Relaxed crystal structures

SnTaS2 (R-3m), relaxed in r2SCAN:
{"group": "R-3m", "cell": {"a": 3.335, "c": 26.59}, "sites": [["Sn", "3a", 0, 0, 0], ["Ta", "3b", 0, 0, 0.5], ["S", "6c", 0, 0, 0.1082]]}

SnTaS2 (P63/mmc), relaxed in r2SCAN:
{"group": "P6_3/mmc", "cell": {"a": 3.328, "c": 35.096}, "sites": [["Sn", "2a", 0, 0, 0], ["Sn", "2b", 0, 0, 0.25], ["Ta", "4f", "1/3", "2/3", 0.125], ["S", "4e", 0, 0, 0.0807], ["S", "4e", 0, 0, 0.1691]]}
